Relaxed point defects in Zr8C4O (P-4m2)

Each is one defect in a periodic cell, named by the atoms that it adds and removes. Nearby atoms may have rearranged, and its site needn't be the most stable one. Unless it was free, the lattice is the bulk crystal's, which may come from another functional.

One interstitial O atom (C20O6Zr40), relaxed in r2SCAN with the lattice free:
66
Lattice="0 0 9.5794 9.2621 -4.6391 0 4.6299 9.276 0" pbc="T T T"
O 6.957 -2.32 0.031
C 0.017 0.002 0.025
C 4.635 -0.002 0.025
C 9.273 0.001 0.012
O 2.326 2.29 0.035
O 6.946 2.313 0.022
O 11.598 2.324 0.022
C 4.641 4.638 0.013
C 9.271 4.636 0.012
O 6.957 6.986 0.035
Zr 9.267 -2.305 0.134
Zr 4.647 2.335 0.132
Zr 9.272 2.318 0.139
Zr 4.635 6.941 0.132
Zr 9.278 6.942 0.134
C 4.643 -2.319 2.347
C 9.272 -2.32 2.347
Zr 0.104 0 2.31
O 2.326 0 2.293
Zr 4.549 -0.001 2.31
Zr 9.29 0.002 2.328
C 4.639 2.318 2.346
C 9.272 2.318 2.346
Zr 4.641 4.638 2.33
Zr 9.254 4.635 2.328
C 4.644 6.958 2.346
Zr 6.957 -2.32 2.505
Zr 2.324 2.334 2.515
Zr 6.954 2.316 2.503
Zr 11.591 2.32 2.503
Zr 6.958 6.942 2.515
Zr 9.263 -2.295 4.679
Zr 4.649 2.335 4.681
Zr 9.272 2.318 4.671
Zr 4.634 6.941 4.681
Zr 9.282 6.931 4.679
C 6.957 -2.32 4.788
C 2.327 2.32 4.779
C 6.954 2.312 4.792
C 11.591 2.324 4.792
C 6.955 6.956 4.779
Zr 2.326 0 4.921
Zr 6.944 0.002 4.922
Zr 2.322 4.647 4.922
Zr 6.96 4.629 4.922
Zr 11.601 4.635 4.922
Zr 6.957 -2.32 7.083
Zr 2.329 2.32 7.075
Zr 6.948 2.32 7.086
Zr 11.597 2.316 7.086
Zr 6.954 6.955 7.075
C 2.326 0 7.233
C 2.322 4.639 7.245
C 6.961 4.637 7.245
Zr 0.014 0.003 7.266
Zr 4.638 -0.004 7.266
C 6.952 0 7.25
Zr 9.272 -0.002 7.267
Zr 4.641 4.638 7.262
Zr 9.273 4.638 7.267
C 11.593 4.636 7.25
Zr 2.324 4.635 9.45
Zr 6.958 4.641 9.45
Zr 2.326 0 9.452
Zr 6.963 0.003 9.454
Zr 11.582 4.633 9.454
